Relaxed structures from a DFT study of HfO2 (P21/c); baddeleyite structure, axes a < b < c, β = 100°, in uniaxial strain normal to (100)

They can include metastable forms, forms that only their symmetry keeps from distorting, and reference structures, such as a clean host or a free molecule. Many lattices were held, and may come from another functional.

The crystal (HfO2), relaxed in r2SCAN with its uniaxial tensile strain held at 1.2% and no other strain:
{"group": "P2_1/c", "cell": {"a": 5.172, "b": 5.18, "c": 5.281, "beta": 99.66}, "sites": [["Hf", "4e", 0.2755, 0.0417, 0.2074], ["O", "4e", 0.0686, 0.1684, 0.8456], ["O", "4e", 0.4504, 0.743, 0.9789]]}

The crystal (HfO2), relaxed in r2SCAN with its uniaxial tensile strain held at 3% and no other strain:
{"group": "P2_1/c", "cell": {"a": 5.266, "b": 5.18, "c": 5.281, "beta": 99.81}, "sites": [["Hf", "4e", 0.2259, 0.5413, 0.7933], ["O", "4e", 0.0462, 0.2439, 0.022], ["O", "4e", 0.4333, 0.6718, 0.1517]]}

The crystal (HfO2), relaxed in r2SCAN with its uniaxial tensile strain held at 6% and no other strain:
{"group": "P2_1/c", "cell": {"a": 5.422, "b": 5.18, "c": 5.281, "beta": 99.97}, "sites": [["Hf", "4e", 0.2274, 0.5414, 0.2945], ["O", "4e", 0.0417, 0.2449, 0.5238], ["O", "4e", 0.4336, 0.6745, 0.649]]}

The crystal (HfO2), relaxed in r2SCAN with its uniaxial tensile strain held at 9% and no other strain:
{"group": "P2_1/c", "cell": {"a": 5.578, "b": 5.18, "c": 5.281, "beta": 100.07}, "sites": [["Hf", "4e", 0.2278, 0.5437, 0.7951], ["O", "4e", 0.0374, 0.2455, 0.0284], ["O", "4e", 0.4312, 0.6762, 0.1463]]}

The crystal (HfO2), relaxed in r2SCAN with its uniaxial tensile strain held at 12% and no other strain:
{"group": "P2_1/c", "cell": {"a": 5.733, "b": 5.18, "c": 5.281, "beta": 100.18}, "sites": [["Hf", "4e", 0.227, 0.5491, 0.7936], ["O", "4e", 0.032, 0.2448, 0.0396], ["O", "4e", 0.4257, 0.6768, 0.144]]}

The crystal (HfO2), relaxed in r2SCAN with its uniaxial tensile strain held at 15% and no other strain:
{"group": "P2_1/c", "cell": {"a": 6.141, "b": 5.18, "c": 5.281, "beta": 109.36}, "sites": [["Hf", "4e", 0.2488, 0.5685, 0.2508], ["O", "4e", 0.0316, 0.6989, 0.8737], ["O", "4e", 0.4621, 0.6905, 0.6306]]}

The crystal (HfO2), relaxed in r2SCAN with its uniaxial tensile strain held at 13.5% and no other strain:
{"group": "P2_1/c", "cell": {"a": 6.031, "b": 5.18, "c": 5.281, "beta": 108.52}, "sites": [["Hf", "4e", 0.2499, 0.5672, 0.2494], ["O", "4e", 0.0298, 0.704, 0.8797], ["O", "4e", 0.4693, 0.7026, 0.6203]]}

The crystal (HfO2), relaxed in r2SCAN with its uniaxial tensile strain held at 12.75% and no other strain:
{"group": "P2_1/c", "cell": {"a": 5.775, "b": 5.18, "c": 5.281, "beta": 100.36}, "sites": [["Hf", "4e", 0.2267, 0.5512, 0.2922], ["O", "4e", 0.0303, 0.2441, 0.5448], ["O", "4e", 0.4238, 0.6767, 0.6431]]}

The crystal (HfO2), relaxed in r2SCAN with its uniaxial tensile strain held at 13.13% and no other strain:
{"group": "P2_1/c", "cell": {"a": 5.798, "b": 5.18, "c": 5.281, "beta": 100.55}, "sites": [["Hf", "4e", 0.2734, 0.0521, 0.2087], ["O", "4e", 0.0768, 0.1765, 0.8573], ["O", "4e", 0.4708, 0.7436, 0.9526]]}

The crystal (HfO2), relaxed in r2SCAN with its uniaxial tensile strain held at 12.75% and no other strain:
{"group": "P2_1/c", "cell": {"a": 5.973, "b": 5.18, "c": 5.281, "beta": 107.98}, "sites": [["Hf", "4e", 0.2496, 0.5664, 0.2508], ["O", "4e", 0.027, 0.7081, 0.8844], ["O", "4e", 0.4708, 0.7054, 0.6181]]}

The crystal (HfO2), relaxed in r2SCAN with its uniaxial tensile strain held at 12.37% and no other strain:
{"group": "P2_1/c", "cell": {"a": 5.755, "b": 5.18, "c": 5.281, "beta": 100.32}, "sites": [["Hf", "4e", 0.2269, 0.5502, 0.2926], ["O", "4e", 0.0311, 0.2443, 0.5427], ["O", "4e", 0.4247, 0.6767, 0.6434]]}

The crystal (HfO2), relaxed in PBEsol with its uniaxial tensile strain held at 1.2% and no other strain:
{"group": "P2_1/c", "cell": {"a": 5.16, "b": 5.178, "c": 5.265, "beta": 99.8}, "sites": [["Hf", "4e", 0.2237, 0.5427, 0.2926], ["O", "4e", 0.0501, 0.2426, 0.5199], ["O", "4e", 0.4306, 0.6654, 0.6571]]}

The crystal (HfO2), relaxed in PBEsol with its uniaxial tensile strain held at 3% and no other strain:
{"group": "P2_1/c", "cell": {"a": 5.254, "b": 5.178, "c": 5.265, "beta": 99.97}, "sites": [["Hf", "4e", 0.2252, 0.5423, 0.2931], ["O", "4e", 0.0464, 0.2436, 0.5207], ["O", "4e", 0.4331, 0.6698, 0.6537]]}

The crystal (HfO2), relaxed in PBEsol with its uniaxial tensile strain held at 6% and no other strain:
{"group": "P2_1/c", "cell": {"a": 5.41, "b": 5.178, "c": 5.265, "beta": 100.14}, "sites": [["Hf", "4e", 0.2269, 0.5424, 0.2942], ["O", "4e", 0.0414, 0.2447, 0.5222], ["O", "4e", 0.434, 0.6732, 0.6506]]}

The crystal (HfO2), relaxed in PBEsol with its uniaxial tensile strain held at 9% and no other strain:
{"group": "P2_1/c", "cell": {"a": 5.567, "b": 5.178, "c": 5.265, "beta": 100.34}, "sites": [["Hf", "4e", 0.2274, 0.5446, 0.2949], ["O", "4e", 0.0366, 0.2452, 0.5256], ["O", "4e", 0.432, 0.6742, 0.6486]]}

The crystal (HfO2), relaxed in PBEsol with its uniaxial tensile strain held at 12% and no other strain:
{"group": "P2_1/c", "cell": {"a": 5.727, "b": 5.178, "c": 5.265, "beta": 100.71}, "sites": [["Hf", "4e", 0.227, 0.5508, 0.2912], ["O", "4e", 0.0296, 0.2437, 0.5397], ["O", "4e", 0.427, 0.6751, 0.6456]]}

The crystal (HfO2), relaxed in PBEsol with its uniaxial tensile strain held at 10.5% and no other strain:
{"group": "P2_1/c", "cell": {"a": 5.647, "b": 5.178, "c": 5.265, "beta": 100.53}, "sites": [["Hf", "4e", 0.2278, 0.5475, 0.2926], ["O", "4e", 0.0324, 0.2445, 0.5331], ["O", "4e", 0.4305, 0.6751, 0.6469]]}

The crystal (HfO2), relaxed in PBEsol with its uniaxial tensile strain held at 15% and no other strain:
{"group": "P2_1/c", "cell": {"a": 6.122, "b": 5.178, "c": 5.265, "beta": 109.3}, "sites": [["Hf", "4e", 0.2505, 0.0678, 0.2494], ["O", "4e", 0.0351, 0.1948, 0.8717], ["O", "4e", 0.4679, 0.1977, 0.6262]]}

The crystal (HfO2), relaxed in PBEsol with its uniaxial tensile strain held at 13.5% and no other strain:
{"group": "P2_1/c", "cell": {"a": 6.016, "b": 5.178, "c": 5.265, "beta": 108.59}, "sites": [["Hf", "4e", 0.2484, 0.5668, 0.2523], ["O", "4e", 0.0254, 0.708, 0.8834], ["O", "4e", 0.4659, 0.6981, 0.6256]]}

The crystal (HfO2), relaxed in PBEsol with its uniaxial tensile strain held at 12.75% and no other strain:
{"group": "P2_1/c", "cell": {"a": 5.96, "b": 5.178, "c": 5.265, "beta": 108.12}, "sites": [["Hf", "4e", 0.2464, 0.5663, 0.7558], ["O", "4e", 0.0195, 0.7151, 0.3917], ["O", "4e", 0.4635, 0.6962, 0.1276]]}

The crystal (HfO2), relaxed in PBEsol with its uniaxial tensile strain held at 12.37% and no other strain:
{"group": "P2_1/c", "cell": {"a": 5.756, "b": 5.178, "c": 5.265, "beta": 101.22}, "sites": [["Hf", "4e", 0.2289, 0.5526, 0.288], ["O", "4e", 0.0248, 0.2424, 0.5467], ["O", "4e", 0.4293, 0.6749, 0.645]]}

The crystal (HfO2), relaxed in PBEsol with its uniaxial tensile strain held at 11.6% and no other strain:
{"group": "P2_1/c", "cell": {"a": 5.706, "b": 5.178, "c": 5.265, "beta": 100.68}, "sites": [["Hf", "4e", 0.2277, 0.5495, 0.2916], ["O", "4e", 0.03, 0.244, 0.5375], ["O", "4e", 0.4287, 0.6751, 0.6461]]}

The crystal (HfO2), relaxed in RPBE with its uniaxial tensile strain held at 1.2% and no other strain:
{"group": "P2_1/c", "cell": {"a": 5.263, "b": 5.238, "c": 5.393, "beta": 99.85}, "sites": [["Hf", "4e", 0.2259, 0.5436, 0.7921], ["O", "4e", 0.047, 0.2436, 0.0263], ["O", "4e", 0.4354, 0.6763, 0.147]]}

The crystal (HfO2), relaxed in RPBE with its uniaxial tensile strain held at 3% and no other strain:
{"group": "P2_1/c", "cell": {"a": 5.359, "b": 5.238, "c": 5.393, "beta": 99.96}, "sites": [["Hf", "4e", 0.2271, 0.5438, 0.2924], ["O", "4e", 0.0438, 0.2443, 0.5281], ["O", "4e", 0.4361, 0.6784, 0.645]]}

The crystal (HfO2), relaxed in RPBE with its uniaxial tensile strain held at 6% and no other strain:
{"group": "P2_1/c", "cell": {"a": 5.518, "b": 5.238, "c": 5.393, "beta": 100.16}, "sites": [["Hf", "4e", 0.2284, 0.5463, 0.7922], ["O", "4e", 0.0383, 0.2447, 0.0348], ["O", "4e", 0.4348, 0.6802, 0.1424]]}

The crystal (HfO2), relaxed in RPBE with its uniaxial tensile strain held at 9% and no other strain:
{"group": "P2_1/c", "cell": {"a": 5.851, "b": 5.238, "c": 5.393, "beta": 107.34}, "sites": [["Hf", "4e", 0.2499, 0.5686, 0.25], ["O", "4e", 0.0226, 0.7116, 0.8889], ["O", "4e", 0.4772, 0.7115, 0.6111]]}

The crystal (HfO2), relaxed in RPBE with its uniaxial tensile strain held at 4.5% and no other strain:
{"group": "P2_1/c", "cell": {"a": 5.439, "b": 5.238, "c": 5.393, "beta": 100.07}, "sites": [["Hf", "4e", 0.2278, 0.5448, 0.2924], ["O", "4e", 0.041, 0.2445, 0.5312], ["O", "4e", 0.4357, 0.6793, 0.6438]]}

The crystal (HfO2), relaxed in RPBE with its uniaxial tensile strain held at 7.5% and no other strain:
{"group": "P2_1/c", "cell": {"a": 5.605, "b": 5.238, "c": 5.393, "beta": 100.65}, "sites": [["Hf", "4e", 0.2295, 0.5498, 0.2891], ["O", "4e", 0.0327, 0.2434, 0.5437], ["O", "4e", 0.4348, 0.6802, 0.6413]]}

The crystal (HfO2), relaxed in RPBE with its uniaxial tensile strain held at 8.25% and no other strain:
{"group": "P2_1/c", "cell": {"a": 5.791, "b": 5.238, "c": 5.393, "beta": 106.71}, "sites": [["Hf", "4e", 0.2496, 0.5676, 0.7505], ["O", "4e", 0.02, 0.7152, 0.3931], ["O", "4e", 0.4782, 0.7134, 0.1084]]}

The crystal (HfO2), relaxed in RPBE with its uniaxial tensile strain held at 7.88% and no other strain:
{"group": "P2_1/c", "cell": {"a": 5.632, "b": 5.238, "c": 5.393, "beta": 101.03}, "sites": [["Hf", "4e", 0.2301, 0.5517, 0.2871], ["O", "4e", 0.0299, 0.2425, 0.5477], ["O", "4e", 0.4355, 0.6804, 0.6407]]}
